Relaxed point defects in Ga4SbAs3 (P-43m)

Each is one defect in a periodic cell, named by the atoms that it adds and removes. Nearby atoms may have rearranged, and its site needn't be the most stable one. Unless it was free, the lattice is the bulk crystal's, which may come from another functional.

One interstitial C atom (As18CGa24Sb6, charge +2), loosely relaxed in r2SCAN+rVV10:
49
Lattice="-5.7645 -5.7645 5.7645 -5.7645 5.7645 5.7645 -5.7645 0 -11.5289" pbc="T T T"
As -8.659 0.119 -8.626
Ga -7.286 1.679 -7.227
As -8.729 -2.771 -5.826
Sb -5.804 0.076 -5.835
As -8.724 3.218 -5.746
Ga -10.167 -4.149 -4.412
Ga -12.974 -1.358 -4.27
Ga -7.315 -1.43 -4.324
Ga -10.065 1.643 -4.287
As -5.812 -2.809 -2.951
As -11.559 -2.799 -2.91
As -2.807 -0.059 -2.938
As -8.732 0.064 -2.905
As -11.629 2.918 -2.905
As -5.216 2.371 -2.4
Ga -4.302 -1.444 -1.554
Ga -13.188 1.582 -1.573
Ga -10.097 4.305 -1.612
Ga -10.131 -1.466 -1.472
Ga -7.369 1.368 -1.362
As -8.638 -2.881 -0.114
As -8.762 2.887 -0.058
Sb -11.838 0.006 -0.011
Sb -0.101 0.037 -0.039
Sb -5.751 -0.037 0.054
C -13.525 -1.07 1.086
Ga -9.862 -4.404 1.347
Ga -7.257 4.208 1.419
Ga -7.268 -1.534 1.475
Ga -1.569 -1.43 1.484
Ga -10.178 1.475 1.471
Ga -4.248 1.553 1.457
Ga -12.319 -2.103 2.141
As -14.505 0.001 2.559
As -8.661 0.038 2.796
As -5.777 2.887 2.817
As -5.787 -2.862 2.871
Ga -13.041 1.467 4.076
Ga -7.291 -4.234 4.233
Ga -4.331 -1.384 4.211
Ga -7.304 1.562 4.217
Ga -9.872 -1.368 4.377
Sb -11.619 0.005 5.669
Sb -5.764 0.133 5.714
As -8.705 2.939 5.714
As -8.548 -2.81 5.811
Ga -10.133 1.55 7.148
As -8.734 0.078 8.543
Ga -10.161 -1.352 9.914

One interstitial C atom (As18CGa24Sb6, charge +4), loosely relaxed in r2SCAN+rVV10:
49
Lattice="-5.7645 -5.7645 5.7645 -5.7645 5.7645 5.7645 -5.7645 0 -11.5289" pbc="T T T"
Ga -7.334 1.447 -7.241
Sb -11.531 -0.07 -5.751
Sb -5.75 0.026 -5.807
As -8.691 2.841 -5.788
As -8.455 -3.139 -5.547
Ga -10.016 1.42 -4.326
Ga -10.341 -4.151 -4.183
Ga -7.127 -1.459 -4.159
As -11.497 2.878 -3.023
As -8.64 0.019 -2.873
As -2.838 -0.006 -2.879
As -11.714 -2.762 -2.769
As -5.64 -2.78 -2.792
As -5.695 2.774 -2.822
Ga -13.024 1.461 -1.79
Ga -9.968 -1.566 -1.585
Ga -7.176 -4.121 -1.475
Ga -15.806 -1.467 -1.472
Ga -7.208 1.418 -1.458
Ga -4.148 -1.425 -1.411
Ga -10.261 3.925 -1.25
As -8.702 -2.87 0.019
Sb -5.733 -0.027 0.042
As -8.571 2.809 0.031
Sb -11.688 0.102 0.107
C -13.396 1.079 1.005
Ga -10.004 -4.334 1.507
Ga -12.956 -1.788 1.507
Ga -7.295 -1.471 1.461
Ga -4.298 1.542 1.487
Ga -7.236 4.27 1.524
Ga -10.001 1.537 1.599
As -14.187 0.255 2.548
As -5.833 -2.937 2.79
As -2.862 0.007 2.808
As -8.644 -0.022 2.892
As -5.748 2.898 2.914
Ga -4.521 -1.308 3.935
Ga -7.281 -4.251 4.264
Ga -10.034 -1.487 4.269
Ga -7.229 1.468 4.253
Sb -5.786 -5.734 5.739
As -8.677 -2.888 5.741
Sb -11.594 -0.037 5.705
As -8.615 2.837 5.755
Ga -7.356 -1.481 7.216
Ga -10.1 1.491 7.155
Ga -7.275 4.281 7.184
As -8.755 -0.013 8.565

One interstitial C atom (As18CGa24Sb6, atomic moments summing to 1.1 μB), loosely relaxed in r2SCAN+rVV10:
49
Lattice="-5.7645 -5.7645 5.7645 -5.7645 5.7645 5.7645 -5.7645 0 -11.5289" pbc="T T T"
Ga -7.273 -1.451 -10.001
Ga -7.558 1.336 -7.091
As -8.527 -2.882 -5.814
Sb -5.691 0.059 -5.843
Sb -11.552 -0.044 -5.709
As -8.785 2.888 -5.69
Sb -11.516 -5.61 -5.591
Ga -7.157 -1.448 -4.339
Ga -9.771 -4.189 -4.177
Ga -10.089 1.471 -4.197
As -12.331 -2.909 -2.912
C -10.488 -2.898 -2.879
As -2.887 -0.016 -2.869
As -8.528 0.052 -2.928
As -11.551 2.893 -2.87
Ga -9.756 -1.597 -1.605
Ga -9.995 4.278 -1.553
Ga -7.198 -4.3 -1.498
Ga -4.283 -1.519 -1.508
Ga -12.975 1.444 -1.517
Ga -7.204 1.532 -1.505
Sb -11.438 -0.148 -0.171
As -8.522 -2.899 0.044
Sb -5.764 -0.003 -0.002
As -8.641 2.885 -0.025
Ga -12.957 -1.543 1.399
Ga -10.052 1.43 1.396
Ga -9.977 -4.259 1.474
Ga -7.238 -1.455 1.535
Ga -4.332 1.508 1.53
Ga -7.268 4.276 1.491
As -11.505 -2.891 2.816
As -11.509 2.849 2.825
As -5.849 -2.892 2.932
As -14.27 -0.075 2.85
As -3.038 -0.09 2.919
As -8.66 0.024 2.878
As -5.807 2.912 2.935
Ga -10.096 -1.47 4.196
Ga -7.301 -4.291 4.329
Ga -4.342 -1.601 4.333
Ga -7.266 1.481 4.315
Ga -4.382 4.35 4.366
As -8.792 -2.883 5.697
Sb -11.507 -0.008 5.778
As -8.651 2.903 5.792
Ga -7.593 -1.326 7.119
Ga -10.11 1.568 7.275
As -8.79 0.086 8.689

One interstitial C atom (As18CGa24Sb6, charge -2), loosely relaxed in r2SCAN+rVV10:
49
Lattice="-5.7645 -5.7645 5.7645 -5.7645 5.7645 5.7645 -5.7645 0 -11.5289" pbc="T T T"
Ga -7.169 1.454 -7.383
As -8.612 -2.672 -5.886
Sb -5.6 0.031 -5.876
As -8.572 2.746 -5.882
Sb -11.293 -5.657 -5.559
Ga -7.143 -1.382 -4.35
Ga -10.017 1.49 -4.299
Ga -12.9 4.259 -4.281
Ga -9.883 -3.825 -4.158
C -8.589 -4.709 -3.049
As -11.605 -2.662 -2.869
As -5.699 -2.73 -2.854
As -8.624 0.008 -2.893
As -2.722 0.047 -2.868
As -5.633 2.736 -2.866
As -11.59 2.725 -2.836
Ga -7.428 -4.086 -1.684
Ga -4.178 -1.376 -1.504
Ga -13.16 1.445 -1.488
Ga -7.223 1.452 -1.473
Ga -15.78 -1.477 -1.426
Ga -10.099 -1.352 -1.402
Ga -10.011 4.004 -1.42
As -8.627 -2.751 0.023
Sb -5.711 0.022 0.044
Sb -11.658 0.047 0.123
As -8.603 2.767 0.111
Ga -9.882 -4.292 1.462
Ga -12.911 -1.784 1.479
Ga -7.264 -1.415 1.538
Ga -4.219 1.573 1.466
Ga -7.189 4.286 1.469
Ga -10.09 1.506 1.585
As -14.803 -0.745 2.438
As -2.817 0.031 2.753
As -5.754 -2.82 2.87
As -8.669 0.025 2.931
As -5.726 2.921 2.895
Ga -4.239 -1.363 4.152
Ga -10.054 -1.482 4.279
Ga -7.263 1.539 4.256
Ga -7.097 -4.284 4.368
Sb -11.674 0.078 5.589
As -8.608 -2.828 5.737
Sb -5.763 0.037 5.715
As -8.606 2.944 5.744
Ga -10.139 1.55 7.137
Ga -7.32 -1.36 7.24
As -8.794 0.043 8.587

One interstitial C atom (As18CGa24Sb6, charge -1, atomic moments summing to 0.5 μB), loosely relaxed in r2SCAN+rVV10:
49
Lattice="-5.7645 -5.7645 5.7645 -5.7645 5.7645 5.7645 -5.7645 0 -11.5289" pbc="T T T"
Ga -7.178 1.455 -7.372
As -8.589 -2.675 -5.88
Sb -5.61 0.034 -5.864
As -8.57 2.77 -5.867
Sb -11.313 -5.65 -5.583
Ga -7.151 -1.367 -4.339
Ga -10.013 1.498 -4.3
Ga -12.909 4.275 -4.282
Ga -9.914 -3.815 -4.194
C -8.673 -4.717 -2.966
As -11.601 -2.669 -2.863
As -5.701 -2.742 -2.881
As -8.621 0.02 -2.895
As -2.749 0.039 -2.87
As -5.649 2.759 -2.861
As -11.581 2.749 -2.842
Ga -7.388 -4.07 -1.652
Ga -4.185 -1.402 -1.493
Ga -13.14 1.449 -1.497
Ga -7.22 1.456 -1.475
Ga -15.776 -1.469 -1.436
Ga -10.072 -1.357 -1.426
Ga -10.025 4.004 -1.391
As -8.634 -2.756 0.025
Sb -5.708 0.022 0.034
Sb -11.624 0.044 0.09
As -8.591 2.776 0.104
Ga -9.9 -4.285 1.472
Ga -12.891 -1.751 1.466
Ga -7.242 -1.425 1.527
Ga -4.226 1.57 1.474
Ga -7.193 4.297 1.472
Ga -10.069 1.496 1.57
As -14.841 -0.766 2.424
As -2.828 0.03 2.773
As -5.758 -2.849 2.868
As -8.658 0.02 2.92
As -5.727 2.927 2.891
Ga -4.253 -1.386 4.161
Ga -7.249 1.533 4.248
Ga -10.044 -1.478 4.28
Ga -7.128 -4.288 4.357
Sb -11.658 0.074 5.597
As -8.613 -2.835 5.741
Sb -5.752 0.036 5.718
As -8.598 2.927 5.746
Ga -10.12 1.539 7.145
Ga -7.309 -1.37 7.227
As -8.768 0.038 8.59

One interstitial C atom (As18CGa24Sb6, charge +1, atomic moments summing to 0.5 μB), relaxed in r2SCAN+rVV10:
49
Lattice="-5.7645 -5.7645 5.7645 -5.7645 5.7645 5.7645 -5.7645 0 -11.5289" pbc="T T T"
Ga -7.562 1.224 -7.109
As -8.56 -2.874 -5.779
Sb -5.668 0.031 -5.843
Sb -11.548 -0.023 -5.718
As -8.724 2.901 -5.746
Sb -11.533 -5.641 -5.596
Ga -7.152 -1.454 -4.332
Ga -9.785 -4.253 -4.159
Ga -10.065 1.488 -4.231
As -8.51 0.079 -2.957
As -12.313 -2.893 -2.894
C -10.508 -2.893 -2.888
As -2.893 -0.004 -2.871
As -11.543 2.894 -2.878
Ga -9.754 -1.532 -1.639
Ga -9.975 4.251 -1.551
Ga -4.282 -1.515 -1.515
Ga -12.982 1.459 -1.493
Ga -7.193 1.537 -1.499
Sb -11.427 -0.119 -0.163
As -8.542 -2.897 -0.005
Sb -5.759 -0.001 -0.009
As -8.625 2.879 -0.018
Ga -12.915 -1.543 1.398
Ga -10.037 1.442 1.409
Ga -9.976 -4.251 1.464
Ga -1.522 -1.483 1.516
Ga -7.258 -1.442 1.51
Ga -4.353 1.503 1.55
Ga -7.272 4.282 1.5
As -11.479 -2.894 2.833
As -11.505 2.85 2.825
As -5.882 -2.891 2.918
As -14.255 -0.1 2.858
As -3.069 -0.135 2.898
As -8.664 0.017 2.881
As -5.818 2.912 2.94
Ga -10.071 -1.469 4.235
Ga -7.302 -4.294 4.331
Ga -4.379 -1.622 4.339
Ga -12.95 1.46 4.254
Ga -7.28 1.479 4.305
Ga -4.387 4.337 4.358
As -8.753 -2.893 5.771
Sb -11.514 -0.007 5.787
As -8.662 2.894 5.779
Ga -7.609 -1.221 7.153
Ga -10.13 1.587 7.265
As -8.827 0.132 8.729

One interstitial C atom (As18CGa24Sb6, charge +3, atomic moments summing to 0.5 μB), relaxed in r2SCAN+rVV10:
49
Lattice="-5.7645 -5.7645 5.7645 -5.7645 5.7645 5.7645 -5.7645 0 -11.5289" pbc="T T T"
Ga -7.32 1.443 -7.252
Sb -11.514 -0.071 -5.772
Sb -5.752 0.018 -5.804
As -8.684 2.836 -5.786
As -8.515 -3.088 -5.589
Ga -10.026 1.421 -4.313
Ga -10.343 -4.169 -4.206
Ga -7.169 -1.472 -4.188
As -11.494 2.896 -3.014
As -8.659 0.009 -2.859
As -2.852 -0.015 -2.882
As -11.697 -2.776 -2.786
As -5.668 -2.805 -2.827
As -5.699 2.791 -2.835
Ga -13.003 1.479 -1.746
Ga -7.206 -4.16 -1.504
Ga -15.798 -1.475 -1.476
Ga -10.039 -1.519 -1.513
Ga -7.223 1.437 -1.471
Ga -4.186 -1.455 -1.439
Ga -10.149 4.071 -1.385
As -8.687 -2.869 0.008
Sb -5.738 -0.022 0.023
As -8.581 2.847 0.004
Sb -11.672 0.105 0.1
C -13.418 1.124 1.061
Ga -1.518 -1.478 1.432
Ga -10.003 -4.324 1.492
Ga -12.962 -1.747 1.499
Ga -7.274 -1.472 1.472
Ga -10.009 1.532 1.547
Ga -4.293 1.505 1.499
Ga -7.233 4.275 1.51
As -14.26 0.203 2.593
As -5.81 -2.929 2.817
As -8.645 -0.013 2.879
As -2.879 -0.031 2.853
As -5.745 2.891 2.902
Ga -4.374 -1.489 4.113
Ga -7.228 1.464 4.247
Ga -7.283 -4.254 4.252
Ga -10.032 -1.484 4.275
Sb -5.797 -5.75 5.727
Sb -11.581 -0.017 5.715
As -8.674 -2.896 5.756
As -8.617 2.843 5.751
Ga -7.338 -1.469 7.217
Ga -10.09 1.493 7.174
As -8.733 -0.002 8.583
